Mg2Sb2S4BrCl (Cm)

This crystal was modelled from MgSbSe2Br (C2/m; itself a constructed crystal) by replacing Se by S, then replacing 50% of the Br by Cl in an ordered pattern.

How was it computed?
HSE06: hybrid DFT (our DFT code), gave the structure
r2SCAN: meta-GGA DFT (our DFT code), relaxed for itself
PET-OMAD-S: machine-learned potential, relaxed for itself

Computing times, on virtual CPUs of a shared AMD EPYC server
Method | k-points | One run
HSE06 (our DFT code) | 7×7×3 | 79 s on 4 CPUs
r2SCAN (our DFT code) | 7×7×3 | 1.9 min on 1 CPU
SCAN (VASP) | 7×7×3 | not given
mBEEF (VASP) | 7×7×3 | not given
RS-DDH (VASP) | 4×4×2 | not given
PET-OMAD-S | n/a | under 1 s on 1 CPU
One run is the wall time to compute the 10-atom cell from scratch, at fixed geometry with those k-points, plus any analysis of its bands, orbitals and charges, which differs between methods. One run of RS-DDH (VASP) leaves out the run for its permittivity.

Spin-orbit coupling is left out of the properties listed below, though the crystal holds Sb. The formation energy's elemental references include the Br2 molecule and the S8 molecule.

Where are the atoms?
The crystal is monoclinic (Cm). Its primitive cell in POSCAR format:
Mg2Sb2S4BrCl
1.0
6.3556 -1.8966 -0.0338
6.3556 1.8966 -0.0338
-0.1445 0 9.7405
Mg S Cl Br Sb
2 4 1 1 2
Direct
0.9985 0.9985 0.001
0.9962 0.9962 0.5014
0.0715 0.0715 0.7589
0.9249 0.9249 0.2428
0.3602 0.3602 0.9532
0.6383 0.6383 0.0458
0.3805 0.3805 0.5615
0.6335 0.6335 0.4374
0.2936 0.2936 0.1881
0.7027 0.7027 0.8099

What is known of its stability?
At 0 K, HSE06 finds no imaginary vibration at the zone centre.

What does the calculation predict?
Property | Method and value
Band gap (eV) | HSE06 gives 2.63, r2SCAN gives 2.21
Formation energy (eV/atom) | HSE06 gives −1.020, r2SCAN gives −1.116, PET-OMAD-S gives −0.988
Volume per atom (Å³) | HSE06 gives 23.48, r2SCAN gives 23.36, PET-OMAD-S gives 22.27
Bulk modulus (GPa) | PET-OMAD-S gives 37

In HSE06 the gap is indirect. Local-orbital PBEsol in the program CP2K has no result, as its relaxation didn't settle in 14 steps.